Relaxed structures: C2/m CuNbO3(110) on I41/amd LuVO4(100)

1 cell of CuNbO3(110) on 1 of LuVO4(100), with [1-10] along [001]; the film is strained by +4.2% and −2.5% in the plane and −0.9% along its normal. The learned potential PET-MAD placed the film on the substrate, for up to three pairs of terminations. DFT then relaxed up to 6 Å on each side of the interface, with the rest of the substrate held and the rest of the film rigid, and the same atoms of each slab alone.

The interface (16 Cu, 12 Lu, 16 Nb, 96 O and 12 V atoms), relaxed in r2SCAN+rVV10:
152
Lattice="6.1948 0 0 0 6.9453 0 0 0 60.48" pbc="T T F"
O 5.841 0.002 7.565
O 5.006 3.467 7.566
O 3.526 1.289 8.698
O 1.124 2.176 8.694
V 6.175 3.471 8.741
O 1.127 4.762 8.693
O 3.53 5.65 8.694
V 4.675 6.943 8.742
Lu 3.127 3.471 8.9
Lu 1.526 6.943 8.9
O 5.135 3.471 10.127
O 5.713 6.94 10.129
O 2.656 3.472 11.022
O 1.995 6.941 11.024
V 3.088 -0.001 12.335
Lu 6.176 0.002 12.304
O 4.177 1.303 12.333
O 0.476 2.168 12.332
V 1.562 3.473 12.333
Lu 4.672 3.473 12.301
O 0.471 4.775 12.333
O 4.173 5.638 12.337
O 2.002 0 13.641
O 2.644 3.473 13.641
O 5.741 0 14.495
O 5.1 3.473 14.495
Lu 1.549 0 15.804
V 4.646 0 15.804
O 3.551 1.31 15.804
O 1.095 2.163 15.804
V 0 3.473 15.804
Lu 3.097 3.473 15.804
O 1.095 4.782 15.804
O 3.551 5.636 15.804
O 5.741 0 17.114
O 5.1 3.473 17.114
O 2.002 0 17.967
O 2.644 3.473 17.967
Lu 0 0 19.277
V 3.097 0 19.277
O 4.192 1.31 19.277
O 0.454 2.163 19.277
V 1.549 3.473 19.277
Lu 4.646 3.473 19.277
O 0.454 4.782 19.277
O 4.192 5.636 19.277
O 2.002 0 20.587
O 2.644 3.473 20.587
O 5.741 0 21.44
O 5.1 3.473 21.44
Lu 1.558 0.011 22.745
V 4.654 0.01 22.749
O 3.552 1.301 22.709
O 1.103 2.175 22.717
V 0.004 3.475 22.741
Lu 3.099 3.471 22.76
O 1.096 4.789 22.764
O 3.565 5.646 22.784
O 5.093 3.429 24.033
O 5.761 0.072 24.058
O 2.042 0.133 24.914
O 2.67 3.344 24.911
O 0.48 4.814 25.947
O 4.191 5.666 26.107
V 1.515 3.478 26.185
Lu 4.606 3.458 26.196
V 3.07 6.927 26.248
Lu 6.161 6.942 26.188
O 0.387 2.158 26.297
O 4.168 1.267 26.472
O 2.558 3.601 27.492
O 1.857 6.733 27.477
O 5.334 4.116 28.115
O 6.052 6.872 29.177
O 2.613 1.518 29.526
Cu 1.915 3.209 29.535
O 3.508 5.796 29.571
Nb 1.892 6.829 29.581
Nb 5.242 4.974 29.673
Cu 5.407 1.528 29.953
O 1.044 4.767 30.143
O 4.799 3.214 30.559
O 1.6 6.892 31.544
O 5.349 5.412 31.825
Cu 0.917 1.587 32.071
Cu 4.714 0.116 32.34
O 2.855 4.298 32.256
Nb 1.139 5.056 32.295
Nb 4.52 3.368 32.555
O 0.357 3.254 32.656
O 4.014 1.678 32.915
O 1.044 5.772 33.992
O 4.621 4.172 34.364
O 1.606 1.479 35.285
O 5.301 6.839 35.647
Nb 1.11 6.742 35.718
Cu 0.948 3.049 35.911
Nb 4.485 4.997 36.021
O 2.812 5.804 35.987
Cu 4.693 1.551 36.309
O 0.304 4.681 36.485
O 4.007 3.218 36.86
O 0.966 6.892 37.73
O 4.665 5.427 38.106
Cu 0.277 1.616 38.273
O 2.154 4.3 38.598
Nb 0.48 5.11 38.571
Cu 4.029 0.122 38.665
O 5.862 3.269 38.942
Nb 3.852 3.368 38.877
O 3.365 1.682 39.302
O 0.349 5.928 40.229
O 3.926 4.328 40.602
O 0.91 1.635 41.523
O 4.606 0.05 41.885
Nb 0.415 6.898 41.955
Cu 0.253 3.205 42.149
O 2.117 5.96 42.225
Nb 3.79 5.153 42.259
Cu 3.998 1.707 42.546
O 5.804 4.837 42.722
O 3.312 3.374 43.098
O 0.271 0.103 43.968
O 3.97 5.583 44.343
Cu 5.777 1.772 44.511
O 1.459 4.456 44.836
Nb 5.979 5.266 44.809
Cu 3.334 0.278 44.903
Nb 3.157 3.524 45.115
O 5.167 3.425 45.179
O 2.67 1.838 45.539
O 5.849 6.084 46.467
O 3.231 4.484 46.839
O 0.243 1.603 47.973
O 3.89 0.096 48.104
Nb 5.944 6.85 48.316
Cu 5.734 3.188 48.481
Nb 3.174 5.275 48.497
Cu 3.222 1.74 48.648
O 1.408 5.969 48.574
O 5.069 4.823 48.971
O 2.443 3.359 49.158
O 5.614 0.051 50.321
O 3.181 5.509 50.602
Cu 4.915 1.729 50.857
Nb 2.302 3.418 51.044
Cu 2.455 0.208 51.064
Nb 5.161 5.268 51.318
O 4.216 3.372 51.529
O 0.765 4.462 51.461
O 1.732 1.786 51.574
O 4.882 5.938 52.86

The strained slab of C2/m CuNbO3(110) alone (16 Cu, 16 Nb and 48 O atoms), relaxed in r2SCAN+rVV10:
80
Lattice="6.1948 0 0 0 6.9453 0 0 0 38.4" pbc="T T F"
O 5.578 4.33 6.747
O 2.532 1.516 8.06
O 0.03 6.891 8.093
O 3.492 5.784 8.166
Nb 5.289 4.995 8.286
Cu 1.77 3.077 8.558
Nb 1.949 6.826 8.552
Cu 5.572 1.589 8.773
O 1.088 4.749 8.998
O 4.856 3.263 9.286
O 1.816 6.903 10.443
O 5.388 5.438 10.647
Cu 1.036 1.589 10.922
O 2.863 4.294 11.027
Cu 4.745 0.134 11.129
Nb 1.103 5.002 11.113
Nb 4.527 3.427 11.293
O 0.386 3.228 11.499
O 4.05 1.721 11.62
O 1.043 5.776 12.779
O 4.62 4.176 13.151
O 1.605 1.482 14.072
O 5.3 6.843 14.434
Nb 1.109 6.745 14.505
Cu 0.947 3.052 14.698
Nb 4.484 5 14.808
O 2.811 5.807 14.774
Cu 4.692 1.554 15.095
O 0.303 4.684 15.271
O 4.006 3.221 15.647
O 0.965 6.896 16.517
O 4.664 5.43 16.892
Cu 0.276 1.619 17.06
O 2.152 4.304 17.385
Nb 0.479 5.114 17.358
Cu 4.028 0.125 17.452
O 5.861 3.272 17.729
Nb 3.851 3.371 17.664
O 3.364 1.685 18.088
O 0.348 5.932 19.016
O 3.925 4.332 19.389
O 0.909 1.638 20.31
O 4.605 0.053 20.671
Nb 0.414 6.901 20.742
Cu 0.252 3.208 20.936
Nb 3.789 5.156 21.046
O 2.116 5.963 21.012
Cu 3.997 1.71 21.333
O 5.803 4.84 21.509
O 3.311 3.377 21.885
O 0.27 0.106 22.755
O 3.969 5.586 23.13
Cu 5.776 1.775 23.298
O 1.458 4.46 23.623
Nb 5.979 5.269 23.596
Cu 3.333 0.281 23.689
Nb 3.156 3.527 23.901
O 5.166 3.428 23.966
O 2.669 1.841 24.326
O 5.848 6.088 25.254
O 3.23 4.487 25.626
O 0.242 1.606 26.76
O 3.889 0.099 26.891
Nb 5.943 6.853 27.103
Cu 5.733 3.191 27.267
Nb 3.173 5.278 27.284
Cu 3.221 1.744 27.435
O 1.407 5.973 27.361
O 5.068 4.826 27.758
O 2.442 3.363 27.945
O 5.613 0.055 29.108
O 3.18 5.513 29.388
Cu 4.914 1.732 29.644
Nb 2.301 3.422 29.831
Cu 2.454 0.211 29.851
Nb 5.16 5.271 30.105
O 0.764 4.466 30.248
O 4.215 3.376 30.316
O 1.731 1.79 30.361
O 4.881 5.942 31.646

The interface (16 Cu, 12 Lu, 16 Nb, 96 O and 12 V atoms), relaxed in r2SCAN+rVV10:
152
Lattice="6.1948 0 0 0 6.9453 0 0 0 60.48" pbc="T T F"
O 5.841 0.002 7.663
O 5.006 3.467 7.663
O 3.526 1.289 8.795
O 1.124 2.176 8.792
V 6.175 3.471 8.838
O 1.127 4.762 8.79
O 3.53 5.65 8.791
V 4.675 6.943 8.84
Lu 3.127 3.471 8.998
Lu 1.526 6.943 8.998
O 5.135 3.471 10.224
O 5.713 6.94 10.227
O 2.656 3.472 11.119
O 1.995 6.941 11.121
V 3.088 -0.001 12.432
Lu 6.176 0.002 12.401
O 4.177 1.303 12.43
O 0.476 2.168 12.429
V 1.562 3.473 12.43
Lu 4.672 3.473 12.399
O 0.471 4.775 12.431
O 4.173 5.638 12.435
O 2.002 0 13.739
O 2.644 3.473 13.739
O 5.741 0 14.592
O 5.1 3.473 14.592
Lu 1.549 0 15.902
V 4.646 0 15.902
O 3.551 1.31 15.902
O 1.095 2.163 15.902
V 0 3.473 15.902
Lu 3.097 3.473 15.902
O 1.095 4.782 15.902
O 3.551 5.636 15.902
O 5.741 0 17.212
O 5.1 3.473 17.212
O 2.002 0 18.065
O 2.644 3.473 18.065
Lu 0 0 19.375
V 3.097 0 19.375
O 4.192 1.31 19.375
O 0.454 2.163 19.375
V 1.549 3.473 19.375
Lu 4.646 3.473 19.375
O 0.454 4.782 19.375
O 4.192 5.636 19.375
O 2.002 0 20.684
O 2.644 3.473 20.684
O 5.741 0 21.537
O 5.1 3.473 21.537
Lu 1.551 0.006 22.828
O 3.552 1.298 22.805
O 1.103 2.168 22.804
V 0.002 3.465 22.842
Lu 3.107 3.468 22.836
V 4.653 0.006 22.855
O 1.083 4.787 22.872
O 3.563 5.641 22.868
O 5.1 3.404 24.143
O 5.729 0.062 24.187
O 2.076 0.114 24.974
O 2.659 3.401 24.961
V 1.482 3.495 26.221
O 0.333 4.776 26.207
O 0.41 2.144 26.322
Lu 4.589 3.455 26.318
O 4.184 5.645 26.267
V 3.061 6.908 26.327
Lu 6.143 0.008 26.381
O 4.142 1.261 26.723
O 2.546 3.669 27.484
O 1.855 6.651 27.5
O 4.958 3.171 28.547
O 6.039 0.448 28.763
Cu 4.331 4.809 29.18
Nb 4.472 1.512 29.347
O 2.56 1.731 29.292
Cu 1.909 3.43 29.55
O 3.613 6.489 29.506
Nb 1.625 6.799 29.593
O 1.254 5.07 29.891
O 4.726 1.895 31.127
O 1.477 0.459 31.435
O 4.989 4.529 32.437
O 2.522 2.949 32.756
Nb 4.518 2.842 32.852
Cu 4.314 6.095 33.03
Nb 1.654 1.117 33.166
O 0.036 1.992 33.288
Cu 1.908 4.609 33.425
O 3.679 0.79 33.574
O 1.207 6.262 33.998
O 4.361 2.992 34.867
O 1.864 1.526 35.243
Cu 3.671 4.661 35.41
O 5.548 0.4 35.735
Nb 3.874 1.209 35.708
Cu 1.228 3.166 35.802
Nb 1.052 6.413 36.014
O 3.062 6.313 36.079
O 0.565 4.727 36.439
O 3.743 2.028 37.367
O 1.126 0.427 37.739
O 4.305 4.679 38.66
O 1.806 3.095 39.022
Nb 3.81 2.997 39.093
Cu 3.648 6.249 39.286
Nb 0.989 1.252 39.396
O 5.511 2.059 39.362
Cu 1.198 4.751 39.683
O 3.003 0.936 39.859
O 0.511 6.418 40.235
O 3.666 3.147 41.105
O 1.169 1.682 41.48
Cu 2.977 4.817 41.648
Nb 3.179 1.365 41.946
O 4.853 0.556 41.973
Cu 0.533 3.322 42.04
O 2.367 6.469 42.317
Nb 0.357 6.568 42.252
O 6.064 4.883 42.676
O 3.048 2.183 43.604
O 0.431 0.583 43.976
O 3.61 4.835 44.898
Nb 3.115 3.153 45.33
O 1.111 3.25 45.259
Cu 2.953 6.405 45.524
Nb 0.294 1.408 45.634
O 4.816 2.215 45.6
Cu 0.502 4.907 45.921
O 2.308 1.092 46.097
O 6.011 6.574 46.473
O 2.97 3.303 47.343
O 0.495 1.823 47.746
Cu 2.289 4.972 47.88
O 4.16 0.701 48.159
Nb 2.51 1.512 48.165
Cu 6.027 3.466 48.245
Nb 5.869 6.692 48.479
O 1.677 6.62 48.55
O 5.327 5.016 48.854
O 2.493 2.21 49.94
O 5.812 0.615 50.236
Nb 2.516 2.41 51.823
Nb 5.867 0.826 52.062
O 2.911 4.149 52.123
O 1.658 0.596 52.344
O 0.583 2.736 52.301
Cu 2.306 5.835 52.279
O 4.18 1.699 52.456
Cu 6.137 4.457 52.521
O 5.507 6.145 52.777

The strained slab of C2/m CuNbO3(110) alone (16 Cu, 16 Nb and 48 O atoms), relaxed in r2SCAN+rVV10:
80
Lattice="6.1948 0 0 0 6.9453 0 0 0 38.4" pbc="T T F"
O 4.824 3.4 7.13
Cu 4.222 5.098 7.347
O 6.156 0.869 7.394
O 2.493 2.004 7.508
O 3.552 6.809 7.505
Cu 1.855 3.696 7.685
Nb 4.474 1.756 7.79
O 1.286 5.374 7.875
Nb 1.631 0.192 8.035
O 4.524 1.967 9.637
O 1.684 0.438 9.932
O 5.003 4.529 11.019
O 2.473 2.947 11.338
Nb 4.482 2.843 11.374
Cu 4.321 6.089 11.613
Nb 1.647 1.108 11.697
O 6.186 1.914 11.723
Cu 1.878 4.6 11.997
O 3.667 0.787 12.125
O 1.188 6.263 12.528
O 4.342 2.992 13.398
O 1.846 1.527 13.773
Cu 3.653 4.662 13.941
Nb 3.855 1.21 14.239
O 5.529 0.4 14.266
Cu 1.21 3.167 14.333
Nb 1.033 6.413 14.545
O 3.043 6.314 14.61
O 0.546 4.727 14.969
O 3.725 2.028 15.897
O 1.107 0.428 16.269
O 4.286 4.68 17.191
Nb 3.791 2.998 17.623
O 1.787 3.095 17.552
Cu 3.629 6.25 17.817
Nb 0.971 1.253 17.927
O 5.493 2.059 17.893
Cu 1.179 4.752 18.214
O 2.985 0.937 18.39
O 0.493 6.419 18.766
O 3.647 3.148 19.636
O 1.151 1.683 20.011
Cu 2.958 4.817 20.179
O 4.834 0.556 20.503
Nb 3.16 1.366 20.477
Cu 0.515 3.323 20.57
O 2.348 6.47 20.847
Nb 0.338 6.569 20.782
O 6.046 4.883 21.207
O 3.03 2.184 22.135
O 0.412 0.584 22.507
O 3.591 4.836 23.429
O 1.092 3.251 23.79
Nb 3.096 3.154 23.861
O 4.798 2.215 24.131
Cu 2.934 6.406 24.054
Nb 0.276 1.409 24.165
Cu 0.484 4.908 24.452
O 2.29 1.093 24.628
O 5.993 6.575 25.004
O 2.952 3.304 25.874
O 0.476 1.824 26.277
Cu 2.27 4.972 26.411
O 4.142 0.701 26.69
Nb 2.492 1.512 26.695
Cu 6.009 3.467 26.776
Nb 5.85 6.693 27.01
O 1.658 6.621 27.081
O 5.309 5.017 27.385
O 2.474 2.21 28.471
O 5.794 0.616 28.766
Nb 2.498 2.411 30.353
Nb 5.848 0.827 30.593
O 2.893 4.15 30.653
O 0.564 2.736 30.832
Cu 2.288 5.836 30.81
O 1.639 0.596 30.875
O 4.161 1.7 30.986
Cu 6.118 4.457 31.052
O 5.488 6.146 31.307
